Relaxed point defects in BaNiO3 (P63/mmc)

Each is one defect in a periodic cell, named by the atoms that it adds and removes. Nearby atoms may have rearranged, and its site needn't be the most stable one. Unless it was free, the lattice is the bulk crystal's, which may come from another functional.

Ba in place of one O atom (Ba13Ni12O35, charge +2), loosely relaxed in r2SCAN+rVV10:
60
Lattice="0 0 9.5167 8.4241 4.8637 0 0 9.7273 0" pbc="T T T"
Ni 0.001 9.419 0.056
O 1.571 4.055 1.169
O 4.031 4.063 1.179
O 2.758 6.22 1.177
Ba 5.32 6.38 1.187
Ba 8.42 7.094 1.184
O 1.263 8.727 1.193
O 4.388 8.932 1.195
O 6.844 8.918 1.198
O 5.662 11.088 1.197
Ba 3.099 11.24 1.193
Ba 8.422 11.207 1.194
O 7.163 13.59 1.191
Ni -0.001 9.417 2.331
Ni 2.789 4.807 2.376
Ni 5.629 9.674 2.396
O 1.216 0.736 3.363
O 7.203 5.602 3.362
O 1.563 5.581 3.547
O 4.041 5.573 3.519
O 4.378 10.443 3.541
Ba 5.639 3.257 3.605
O 2.794 3.415 3.612
Ba 2.781 8.12 3.608
O 5.621 8.281 3.63
O 6.856 10.445 3.564
O 8.42 13.106 3.803
Ba 8.419 8.284 4.096
Ni 2.829 4.906 4.744
Ni 8.422 4.976 4.72
Ni 5.594 9.771 4.763
Ba 2.855 1.664 5.947
O 1.591 4.23 5.94
O 4.079 4.206 5.934
O 2.825 6.365 5.934
O 0 1.586 5.953
O 7.187 4.329 5.953
Ba 5.575 6.528 5.957
Ba 0.002 6.656 5.953
O 4.347 9.071 5.956
O 6.836 9.091 5.956
O 1.236 9.192 5.952
O 5.603 11.229 5.955
Ni 2.835 4.909 7.128
Ni 5.595 9.772 7.147
Ni 0 0.114 7.185
Ba 0.007 3.417 7.817
O 0.002 8.246 8.105
Ba 5.64 3.255 8.29
O 2.805 3.42 8.259
O 1.57 5.586 8.324
Ba 2.784 8.122 8.29
O 5.625 8.283 8.28
O 6.861 10.445 8.347
O 4.05 5.578 8.353
O 4.381 10.444 8.368
O 1.22 0.737 8.542
O 7.204 5.6 8.542
Ni 2.795 4.81 9.494
Ni 5.631 9.674 9.514

Ba in place of one O atom (Ba13Ni12O35, charge +4), loosely relaxed in r2SCAN+rVV10:
60
Lattice="0 0 9.5167 8.4241 4.8637 0 0 9.7273 0" pbc="T T T"
O 1.542 4.078 1.195
O 4.011 4.091 1.195
O 2.736 6.249 1.195
Ba 5.299 6.416 1.193
Ba 8.414 7.111 1.199
O 1.25 8.885 1.189
O 6.871 8.935 1.183
O 4.406 8.958 1.184
O 5.688 11.11 1.184
Ba 8.417 11.207 1.193
Ba 3.132 11.275 1.187
O 7.18 13.745 1.19
Ni 2.773 4.825 2.394
Ni 0.002 9.401 2.4
Ni 5.647 9.687 2.383
O 7.219 5.549 3.396
O 1.208 10.411 3.398
O 4.034 5.572 3.535
O 4.391 10.439 3.526
Ba 5.574 3.235 3.647
O 2.78 3.422 3.611
O 1.555 5.594 3.578
Ba 2.85 8.102 3.647
O 5.64 8.282 3.603
O 6.869 10.452 3.565
O 0 8.25 3.748
Ba 0.001 3.433 4.094
Ni 0.001 0.091 4.748
Ni 2.823 4.902 4.761
Ni 5.602 9.764 4.751
O 0.001 1.531 5.948
Ba 2.877 1.662 5.95
O 7.192 4.284 5.948
Ba 5.55 6.529 5.947
O 1.233 9.145 5.948
O 4.353 9.059 5.943
O 6.837 9.076 5.944
O 5.607 11.214 5.942
Ba 8.423 11.457 5.947
O 1.587 4.215 5.951
O 4.071 4.193 5.954
O 2.819 6.351 5.954
Ni 0.001 0.092 7.148
Ni 2.822 4.9 7.145
Ni 5.601 9.765 7.135
Ba 8.423 8.302 7.791
O 0 8.25 8.149
Ba 2.851 8.101 8.246
Ba 5.573 3.237 8.25
O 2.78 3.42 8.296
O 1.553 5.591 8.329
O 5.641 8.283 8.283
O 6.868 10.455 8.322
O 4.033 5.573 8.373
O 4.389 10.439 8.359
O 7.22 5.551 8.5
O 1.207 10.413 8.499
Ni 2.773 4.825 9.513
Ni 0.001 9.403 9.497
Ni 5.646 9.687 9.502

Ba in place of one O atom (Ba13Ni12O35, charge +3, atomic moments summing to 0.9 μB), loosely relaxed in r2SCAN+rVV10:
60
Lattice="0 0 9.5167 8.4241 4.8637 0 0 9.7273 0" pbc="T T T"
Ni -0.001 9.417 0.021
Ni 5.643 9.678 0.006
O 1.555 4.061 1.166
O 4.022 4.076 1.174
O 2.741 6.234 1.173
Ba 5.286 6.396 1.184
Ba 8.419 7.113 1.191
O 1.259 8.811 1.19
O 4.397 8.944 1.202
O 6.861 8.921 1.209
O 5.679 11.101 1.204
Ba 8.417 11.195 1.192
Ba 3.128 11.252 1.199
O 7.163 13.681 1.189
Ni 2.778 4.812 2.371
Ni 5.639 9.679 2.402
Ni 8.423 14.28 2.359
O 1.211 0.715 3.377
O 7.21 5.581 3.378
O 1.556 5.583 3.55
O 4.033 5.569 3.514
O 4.386 10.441 3.546
Ba 5.613 3.249 3.638
O 2.786 3.414 3.599
Ba 2.816 8.112 3.638
O 5.629 8.281 3.629
O 6.863 10.449 3.579
O 0 8.257 3.767
Ba 8.417 8.285 4.089
Ni 0 0.107 4.733
Ni 2.824 4.901 4.742
Ni 5.598 9.767 4.772
O 1.586 4.219 5.936
O 4.074 4.193 5.93
O 2.819 6.356 5.931
O 8.423 6.423 5.95
Ba 2.868 11.378 5.942
Ba 8.422 11.515 5.949
O 7.194 4.307 5.95
Ba 5.554 6.518 5.957
O 4.353 9.059 5.963
O 6.84 9.08 5.959
O 1.23 9.169 5.95
O 5.606 11.219 5.963
Ni 2.829 4.904 7.122
Ni 0.001 0.109 7.166
Ni 5.602 9.765 7.153
Ba 0.009 3.423 7.81
O 0.003 8.26 8.134
Ba 5.613 3.246 8.259
O 2.796 3.418 8.264
O 1.563 5.589 8.314
Ba 2.817 8.116 8.257
O 5.638 8.279 8.296
O 6.869 10.446 8.348
O 4.04 5.574 8.351
O 4.392 10.438 8.379
O 1.212 0.717 8.524
O 7.211 5.58 8.521
Ni 2.783 4.815 9.491

Ba in place of one O atom (Ba13Ni12O35, charge +1, atomic moments summing to 1 μB), loosely relaxed in r2SCAN+rVV10:
60
Lattice="0 0 9.5167 8.4241 4.8637 0 0 9.7273 0" pbc="T T T"
Ni 0.003 9.473 0.038
Ni 5.637 9.669 0.003
O 1.553 4.059 1.16
O 4.026 4.052 1.177
O 2.756 6.222 1.171
Ba 5.326 6.358 1.183
Ba 8.412 7.089 1.219
O 1.293 8.802 1.194
O 4.396 8.922 1.2
O 6.862 8.922 1.2
O 5.666 11.09 1.201
Ba 3.103 11.214 1.191
Ba 8.418 11.257 1.189
O 7.141 13.66 1.189
Ni 2.782 4.799 2.368
Ni 5.635 9.667 2.398
Ni 8.423 14.327 2.351
O 1.221 0.75 3.402
O 7.19 5.616 3.401
O 1.562 5.573 3.541
O 4.039 5.566 3.512
O 4.378 10.439 3.543
O 2.791 3.408 3.602
Ba 2.754 8.127 3.609
O 5.62 8.275 3.631
O 6.856 10.438 3.569
Ba 5.672 12.986 3.604
O 8.417 13.057 3.849
Ba 8.414 8.269 4.097
Ni 2.83 4.898 4.739
Ni 8.42 4.968 4.73
Ni 5.59 9.765 4.768
O 1.593 4.218 5.937
O 4.08 4.195 5.926
O 2.828 6.356 5.927
Ba 2.852 11.372 5.946
O 7.175 4.321 5.956
Ba 5.572 6.516 5.96
O 8.421 6.462 5.954
O 4.345 9.062 5.96
O 6.833 9.079 5.96
O 1.244 9.183 5.952
O 5.597 11.22 5.959
Ba 8.42 11.537 5.957
Ni 2.839 4.904 7.121
Ni 0 0.108 7.177
Ni 5.593 9.766 7.15
Ba 0.007 3.404 7.816
O 0.003 8.201 8.061
O 2.811 3.416 8.256
O 1.571 5.581 8.314
O 4.055 5.577 8.345
Ba 2.756 8.13 8.289
O 5.624 8.279 8.288
O 6.863 10.439 8.347
Ba 5.679 12.988 8.289
O 4.381 10.444 8.372
O 1.229 0.758 8.505
O 7.197 5.621 8.505
Ni 2.793 4.805 9.489

Ba in place of one O atom (Ba13Ni12O35, charge -1, atomic moments summing to 2.9 μB), loosely relaxed in r2SCAN+rVV10:
60
Lattice="0 0 9.5167 8.4241 4.8637 0 0 9.7273 0" pbc="T T T"
Ni 0.002 9.454 0.113
O 6.931 8.842 0.932
O 1.483 3.981 0.957
O 4.027 4.024 1.132
O 2.735 6.207 1.135
O 4.391 8.893 1.109
O 5.683 11.076 1.118
Ba 5.287 6.352 1.248
Ba 3.126 11.208 1.226
Ba 8.419 11.202 1.191
Ba 8.412 7.059 1.293
O 1.286 8.767 1.268
O 7.139 13.631 1.264
Ni 5.65 9.659 2.333
Ni 2.772 4.795 2.353
Ni 8.423 14.303 2.422
O 1.224 0.732 3.476
O 7.198 5.602 3.478
O 6.864 10.459 3.53
O 2.805 3.426 3.614
O 1.562 5.601 3.553
O 4.149 5.648 3.633
Ba 2.779 8.121 3.63
O 5.621 8.288 3.592
O 4.278 10.514 3.614
Ba 5.646 12.983 3.621
O 8.419 13.054 3.928
Ba 0.007 3.444 4.127
Ni 2.855 4.931 4.729
Ni 5.574 9.794 4.71
Ni -0.001 0.099 4.801
Ba 2.86 1.663 5.907
O 1.589 4.231 5.942
O 4.095 4.205 5.925
O 2.828 6.387 5.934
Ba 5.565 6.526 5.898
O 4.334 9.072 5.905
O 6.838 9.092 5.926
O 5.598 11.25 5.913
O 0 1.601 6.01
O 7.175 4.325 6.027
O 1.25 9.186 6.025
Ba 8.422 11.526 5.996
Ni 2.851 4.919 7.103
Ni 5.575 9.785 7.086
Ni 0.001 0.102 7.251
Ba 8.422 8.285 7.891
O 0.002 8.18 8.114
O 2.835 3.419 8.203
O 5.589 8.286 8.185
O 1.578 5.596 8.283
O 4.077 5.592 8.327
Ba 2.77 8.125 8.321
O 4.347 10.462 8.303
O 6.846 10.461 8.269
Ba 5.662 12.99 8.323
O 1.226 0.739 8.585
O 7.2 5.602 8.583
Ni 5.629 9.656 9.441
Ni 2.791 4.789 9.459

Ba in place of one Ni atom (Ba13Ni11O36, charge -2), loosely relaxed in r2SCAN+rVV10:
60
Lattice="0 0 9.5167 8.4241 4.8637 0 0 9.7273 0" pbc="T T T"
Ba 0.184 9.118 0.02
O 1.564 4.15 1.19
O 4.052 4.163 1.18
O 2.789 6.311 1.169
Ba 5.674 6.44 1.164
O 4.379 9.001 1.177
O 6.862 8.99 1.202
O 5.633 11.153 1.172
Ba 2.815 1.633 1.267
O 0.036 1.616 1.419
Ba 8.402 11.176 1.536
O 6.934 4.132 1.664
O 1.631 9.059 1.833
Ni 2.823 4.88 2.365
Ni 5.594 9.722 2.368
Ni 0.02 0.104 2.528
O 2.815 3.442 3.561
O 1.569 5.591 3.562
O 4.057 5.597 3.562
O 7.127 5.715 3.649
Ba 8.409 8.084 3.591
O 5.604 8.304 3.574
O 4.36 10.464 3.554
O 6.844 10.458 3.568
O 1.257 0.873 3.711
Ba 5.61 3.289 3.664
Ba 2.836 8.117 3.747
O 8.415 13.195 3.669
Ni 2.813 4.868 4.752
Ni 8.393 4.959 4.767
Ni 5.6 9.741 4.755
Ba 8.416 11.295 5.715
O 7.073 4.221 5.812
O 1.259 9.051 5.839
Ba 2.76 1.641 5.911
O 1.561 4.147 5.932
O 4.045 4.153 5.944
O 2.803 6.306 5.948
O 8.385 6.416 5.923
Ba 5.648 6.498 5.938
O 4.362 9.026 5.944
O 6.85 9.014 5.929
O 5.607 11.177 5.956
Ni 8.371 4.867 7.004
Ni 2.785 4.864 7.139
Ni 5.633 9.731 7.14
O 8.278 12.79 7.595
Ba 2.89 8.079 8.035
O 1.399 10.52 7.98
Ba 5.587 3.23 8.145
O 7.008 5.606 8.082
O 2.795 3.428 8.318
O 1.553 5.585 8.331
O 4.039 5.584 8.319
O 5.621 8.274 8.308
O 4.381 10.431 8.331
O 6.871 10.422 8.333
Ba 0.007 3.111 8.393
Ni 2.797 4.873 9.509
Ni 5.624 9.714 9.512

Ba in place of one Ni atom (Ba13Ni11O36, charge -1, atomic moments summing to 0.9 μB), loosely relaxed in r2SCAN+rVV10:
60
Lattice="0 0 9.5167 8.4241 4.8637 0 0 9.7273 0" pbc="T T T"
Ba 0.324 9.015 0.007
Ni 5.624 9.713 0.001
Ba 5.686 6.425 1.137
O 1.556 4.155 1.185
O 4.04 4.177 1.174
O 2.771 6.329 1.175
O 4.37 8.997 1.177
O 6.85 8.976 1.211
O 5.622 11.145 1.182
Ba 2.831 1.666 1.255
O 0.036 1.547 1.363
O 6.992 4.093 1.598
Ba 8.366 11.13 1.569
O 1.581 9.092 1.852
Ni 2.812 4.887 2.365
Ni 5.584 9.712 2.376
Ni 8.41 4.958 2.519
Ba 5.608 3.286 3.64
O 2.809 3.443 3.555
O 1.561 5.59 3.57
O 4.052 5.595 3.559
O 7.112 5.696 3.627
Ba 8.403 8.073 3.576
O 5.6 8.299 3.586
O 4.353 10.457 3.56
O 6.837 10.451 3.576
O 1.239 0.863 3.694
O 8.399 13.193 3.676
Ba 2.852 8.1 3.756
Ni 2.812 4.865 4.75
Ni 8.385 4.952 4.763
Ni 5.602 9.743 4.761
Ba 8.416 11.279 5.732
O 7.073 4.23 5.823
O 1.246 9.058 5.84
Ba 2.769 1.648 5.899
O 1.559 4.151 5.934
O 4.044 4.156 5.948
O 2.804 6.311 5.937
O 8.383 6.421 5.922
Ba 5.653 6.494 5.947
O 4.372 9.031 5.949
O 6.856 9.019 5.933
O 5.617 11.183 5.96
Ni 8.372 4.914 7.006
Ni 2.781 4.875 7.135
Ni 5.644 9.742 7.144
O 8.213 12.887 7.608
Ba 2.975 8.075 7.987
O 1.396 10.519 7.982
O 7.063 5.58 8.147
Ba 5.546 3.242 8.2
O 2.783 3.447 8.321
O 1.546 5.617 8.322
O 4.037 5.596 8.318
O 5.637 8.28 8.309
O 4.388 10.436 8.336
O 6.875 10.433 8.345
Ba 0.011 3.121 8.407
Ni 2.784 4.896 9.508

Ni in place of one O atom (Ba12Ni13O35, charge +2, atomic moments summing to 1.9 μB), loosely relaxed in r2SCAN+rVV10:
60
Lattice="0 0 9.5167 8.4241 4.8637 0 0 9.7273 0" pbc="T T T"
Ni 2.823 4.788 0.019
O 6.764 8.824 1.143
O 4.341 8.94 1.147
O 5.651 11.076 1.148
O 1.65 3.956 1.23
O 4.075 4.075 1.227
O 7.18 4.193 1.192
O 2.764 6.21 1.226
Ba 5.495 6.397 1.212
Ni 8.419 8.402 1.186
O 1.236 9.058 1.194
Ba 2.924 11.259 1.168
Ba 8.422 11.442 1.202
Ni 2.826 4.791 2.434
Ni 5.593 9.654 2.355
Ni 8.419 14.541 2.391
O 1.234 0.715 3.541
O 7.179 5.58 3.542
O 4.377 10.413 3.513
O 6.865 10.38 3.509
O 2.829 3.38 3.644
O 1.559 5.525 3.591
O 4.046 5.552 3.586
Ba 2.803 8.077 3.609
O 5.596 8.24 3.564
Ba 5.608 12.931 3.607
O 8.42 13.11 3.598
Ba 0.008 3.212 3.986
Ni 5.606 9.705 4.718
Ni 2.818 4.845 4.794
Ni 8.42 14.571 4.754
Ba 5.565 6.446 5.944
O 4.353 9 5.905
O 6.842 8.995 5.915
O 5.619 11.157 5.905
Ba 8.423 11.365 5.948
O 1.579 4.132 5.976
O 4.067 4.135 5.984
O 2.801 6.293 5.986
O 8.42 6.268 5.951
O 1.243 8.997 5.951
Ba 2.857 11.31 5.953
O 7.176 13.86 5.953
Ni 5.601 9.708 7.096
Ni 8.421 14.574 7.149
Ni 2.814 4.841 7.173
Ba 8.41 8.079 7.906
O 5.589 8.245 8.248
O 2.823 3.375 8.326
Ba 2.806 8.067 8.288
O 4.371 10.418 8.303
O 6.858 10.388 8.302
Ba 5.61 12.938 8.289
O 8.423 13.116 8.308
O 1.236 0.717 8.365
O 1.554 5.516 8.38
O 4.041 5.548 8.381
O 7.181 5.58 8.363
Ni 5.59 9.657 9.457
Ni 8.42 14.538 9.512

Ni in place of one O atom (Ba12Ni13O35, charge -2, atomic moments summing to 2 μB), loosely relaxed in r2SCAN+rVV10:
60
Lattice="0 0 9.5167 8.4241 4.8637 0 0 9.7273 0" pbc="T T T"
Ni 2.714 4.721 0.019
O 1.37 3.825 1.139
Ni 8.414 7.383 1.108
O 3.989 4.01 1.198
O 7.159 4.225 1.166
O 2.685 6.17 1.195
O 7.088 8.668 1.155
O 4.424 8.87 1.177
O 1.255 9.086 1.163
O 5.725 11.045 1.166
Ba 2.993 11.221 1.21
Ba 8.414 11.354 1.206
Ba 5.433 6.366 1.262
Ni 8.422 4.956 2.324
Ni 2.771 4.776 2.422
Ni 5.658 9.635 2.383
O 1.246 0.775 3.527
O 7.175 5.642 3.53
O 1.568 5.584 3.619
Ba 2.777 8.117 3.586
O 5.594 8.266 3.633
O 6.866 10.436 3.572
O 4.293 10.489 3.632
Ba 5.651 12.967 3.586
O 2.847 3.415 3.675
O 4.143 5.639 3.685
O 8.42 13.085 3.653
Ba 0.01 3.302 3.905
Ni 8.423 4.885 4.715
Ni 2.852 4.9 4.797
Ni 5.581 9.755 4.754
O 7.158 4.183 5.913
O 8.422 6.343 5.914
Ba 5.583 6.485 5.922
O 1.263 9.047 5.915
O 4.339 9.026 5.944
O 6.849 9.031 5.928
Ba 2.845 11.343 5.933
Ba 8.421 11.439 5.925
O 1.575 4.171 5.96
O 4.083 4.167 6.005
O 2.81 6.341 6.018
O 5.612 11.205 5.959
Ni 8.42 4.874 7.12
Ni 5.592 9.732 7.131
Ni 2.808 4.861 7.174
Ba 8.407 8.136 7.906
O 5.603 8.231 8.242
O 8.42 13.073 8.181
O 1.244 0.758 8.309
O 2.794 3.36 8.283
O 7.167 5.618 8.305
Ba 2.766 8.099 8.342
O 4.343 10.434 8.315
O 6.882 10.399 8.309
Ba 5.655 12.948 8.338
O 1.514 5.521 8.352
O 4.008 5.536 8.425
Ni 8.419 4.948 9.515
Ni 5.683 9.597 9.497

Ni in place of one O atom (Ba12Ni13O35, charge -4, atomic moments summing to 1.9 μB), relaxed in r2SCAN+rVV10:
60
Lattice="0 0 9.5167 8.4241 4.8637 0 0 9.7273 0" pbc="T T T"
Ni 2.737 4.746 0.015
Ni 8.421 4.995 0.013
O 1.303 3.713 1.212
O 4.01 4.014 1.211
O 7.149 4.276 1.18
O 2.667 6.191 1.212
Ba 5.401 6.379 1.204
Ni 8.375 7.214 1.173
O 7.109 8.615 1.182
O 4.391 8.875 1.181
O 1.256 9.129 1.184
O 5.728 11.064 1.179
Ba 2.983 11.252 1.18
Ba 8.415 11.335 1.164
Ni 2.739 4.75 2.407
Ni 8.418 4.989 2.356
Ni 5.668 9.616 2.376
O 1.246 0.754 3.572
O 1.55 5.568 3.617
O 7.174 5.624 3.58
Ba 2.773 8.109 3.557
O 5.585 8.255 3.644
O 6.868 10.427 3.575
Ba 5.647 12.965 3.556
O 2.842 3.398 3.677
O 4.143 5.637 3.677
O 4.274 10.495 3.658
O 8.418 13.033 3.708
Ba 0.008 3.299 3.896
Ni -0.001 9.723 4.744
Ni 2.848 4.894 4.781
Ni 5.58 9.752 4.75
O 0.004 1.471 5.942
O 7.154 4.17 5.94
Ba 5.58 6.487 5.947
O 1.276 9.029 5.937
O 4.337 9.025 5.941
O 6.858 9.026 5.937
O 5.619 11.217 5.937
Ba 2.847 11.35 5.944
Ba 8.422 11.419 5.937
O 1.575 4.166 5.965
O 4.094 4.165 5.971
O 2.808 6.353 5.972
Ni 0.002 9.717 7.141
Ni 5.582 9.754 7.126
Ni 2.846 4.891 7.158
Ba 0.003 3.297 7.983
O 0 8.154 8.164
O 5.584 8.258 8.234
O 4.28 10.499 8.222
O 1.251 0.75 8.313
O 2.84 3.391 8.26
O 1.547 5.56 8.326
O 4.141 5.634 8.264
O 7.179 5.621 8.304
Ba 2.773 8.104 8.321
O 6.874 10.43 8.3
Ba 5.65 12.971 8.321
Ni 5.67 9.617 9.501

Ni in place of one O atom (Ba12Ni13O35, charge +1, atomic moments summing to 2.8 μB), loosely relaxed in r2SCAN+rVV10:
60
Lattice="0 0 9.5167 8.4241 4.8637 0 0 9.7273 0" pbc="T T T"
Ni 2.827 4.792 0.003
O 1.647 3.961 1.211
O 4.077 4.073 1.21
O 7.158 4.233 1.189
O 2.771 6.218 1.21
Ba 5.506 6.383 1.198
Ni 8.418 8.392 1.188
O 6.768 8.835 1.167
O 4.34 8.939 1.169
O 1.26 9.095 1.189
O 5.642 11.086 1.169
Ba 2.911 11.242 1.184
Ba 8.419 11.495 1.191
Ni 2.829 4.793 2.416
Ni 5.589 9.658 2.376
Ni 8.42 14.577 2.397
O 4.371 10.414 3.537
O 6.855 10.379 3.531
O 1.245 0.72 3.561
O 2.834 3.376 3.619
O 1.566 5.518 3.572
O 4.049 5.55 3.573
O 7.17 5.586 3.562
Ba 2.77 8.085 3.595
O 5.591 8.24 3.578
Ba 5.649 12.945 3.591
O 8.421 13.051 3.661
Ba 0.002 3.201 4.015
Ni 5.598 9.701 4.74
Ni 2.824 4.838 4.779
Ni 8.42 14.559 4.755
O 8.419 6.28 5.947
Ba 5.58 6.432 5.949
O 1.254 8.996 5.947
O 4.35 8.991 5.927
O 6.836 8.988 5.932
O 5.611 11.148 5.928
Ba 8.42 11.388 5.948
O 7.164 13.86 5.946
O 1.584 4.125 5.963
O 4.07 4.126 5.968
O 2.806 6.285 5.968
Ba 2.838 11.294 5.951
Ni 5.595 9.702 7.116
Ni 8.421 14.559 7.139
Ni 2.821 4.837 7.156
Ba 8.417 8.064 7.88
O 8.422 13.05 8.231
O 1.246 0.721 8.334
O 2.83 3.375 8.316
O 7.171 5.585 8.333
Ba 2.769 8.082 8.301
O 5.586 8.242 8.278
O 4.368 10.416 8.321
O 6.852 10.382 8.324
Ba 5.649 12.947 8.302
O 1.562 5.514 8.364
O 4.047 5.548 8.362
Ni 5.588 9.66 9.479
Ni 8.421 14.578 9.498

Ni in place of one O atom (Ba12Ni13O35, charge -1, atomic moments summing to 1 μB), relaxed in r2SCAN+rVV10:
60
Lattice="0 0 9.5167 8.4241 4.8637 0 0 9.7273 0" pbc="T T T"
Ni 0.006 0.101 0.02
Ni 0.073 2.678 1.132
O 7.064 8.745 1.128
O 1.505 3.899 1.172
O 4.009 4.046 1.19
O 7.165 4.244 1.179
O 2.709 6.19 1.174
Ba 5.488 6.394 1.218
O 4.441 8.883 1.17
O 1.263 9.114 1.195
O 5.732 11.052 1.173
Ba 3.009 11.202 1.232
Ba 8.408 11.42 1.212
Ni 2.75 4.771 2.376
Ni 8.412 4.966 2.351
Ni 5.648 9.641 2.4
O 4.019 5.562 3.519
O 1.222 0.77 3.567
O 2.795 3.391 3.611
O 1.531 5.541 3.555
O 7.147 5.624 3.564
Ba 2.753 8.133 3.592
O 5.568 8.251 3.645
O 6.841 10.427 3.604
Ba 5.653 12.944 3.592
O 4.266 10.48 3.662
O 8.405 13.063 3.681
Ba 8.371 8.135 3.939
Ni 2.808 4.868 4.747
Ni 8.403 4.865 4.743
Ni 5.555 9.74 4.771
O 1.574 4.159 5.935
O 4.07 4.158 5.929
O 2.805 6.317 5.945
O 8.407 6.325 5.937
Ba 5.585 6.471 5.941
O 1.252 9.031 5.936
O 6.835 9.015 5.944
Ba 2.825 11.321 5.913
Ba 8.404 11.434 5.939
O 7.143 4.166 5.953
O 4.327 9.008 5.987
O 5.593 11.184 5.986
Ni 2.819 4.856 7.129
Ni 8.42 4.865 7.145
Ni 5.604 9.715 7.15
Ba 0 3.25 7.908
O 0.007 8.205 8.214
O 1.257 0.76 8.317
O 2.824 3.375 8.266
O 1.547 5.524 8.32
O 7.174 5.624 8.327
Ba 2.759 8.109 8.329
O 5.631 8.221 8.269
O 6.903 10.392 8.312
Ba 5.68 12.95 8.326
O 4.027 5.545 8.368
O 4.406 10.401 8.395
Ni 2.762 4.758 9.5
Ni 5.712 9.601 9.511

Ni in place of one O atom (Ba12Ni13O35, charge -3, atomic moments summing to 1 μB), loosely relaxed in r2SCAN+rVV10:
60
Lattice="0 0 9.5167 8.4241 4.8637 0 0 9.7273 0" pbc="T T T"
Ni 0.001 0.096 0.022
Ni 2.745 4.744 0.021
Ni 0.001 2.48 1.183
O 1.351 3.698 1.212
O 4.025 3.999 1.214
O 7.164 4.231 1.183
O 2.681 6.185 1.215
Ba 5.415 6.351 1.225
O 7.075 8.563 1.161
O 4.396 8.865 1.165
O 1.257 9.092 1.189
O 5.734 11.053 1.166
Ba 3.008 11.216 1.162
Ba 8.415 11.337 1.184
Ni 2.762 4.75 2.417
Ni 8.418 4.954 2.354
Ni 5.669 9.611 2.361
O 1.245 0.767 3.562
O 1.547 5.566 3.618
O 7.172 5.631 3.566
Ba 2.776 8.106 3.571
O 5.591 8.252 3.632
O 6.879 10.419 3.558
O 4.299 10.485 3.622
Ba 5.646 12.969 3.57
O 2.844 3.395 3.686
O 4.133 5.633 3.688
O 8.421 13.084 3.687
Ba 0.007 3.288 3.938
Ni 8.42 4.885 4.745
Ni 5.585 9.751 4.735
Ni 2.84 4.893 4.79
O 7.158 4.19 5.944
O 8.419 6.35 5.945
Ba 5.564 6.48 5.949
O 4.336 9.029 5.919
O 6.853 9.032 5.928
O 1.259 9.051 5.943
O 5.618 11.214 5.919
Ba 2.845 11.346 5.942
Ba 8.422 11.455 5.947
O 1.565 4.17 5.97
O 4.081 4.164 5.984
O 2.797 6.35 5.982
Ni 8.42 4.882 7.146
Ni 5.577 9.754 7.109
Ni 2.83 4.886 7.165
Ba 8.414 8.151 7.951
O 5.575 8.254 8.211
O 4.285 10.494 8.213
O 8.42 13.078 8.198
O 1.247 0.763 8.326
O 2.828 3.388 8.269
O 1.531 5.554 8.339
O 4.109 5.619 8.289
O 7.174 5.632 8.328
Ba 2.772 8.104 8.321
O 6.867 10.424 8.287
Ba 5.647 12.97 8.321
Ni 5.656 9.612 9.482
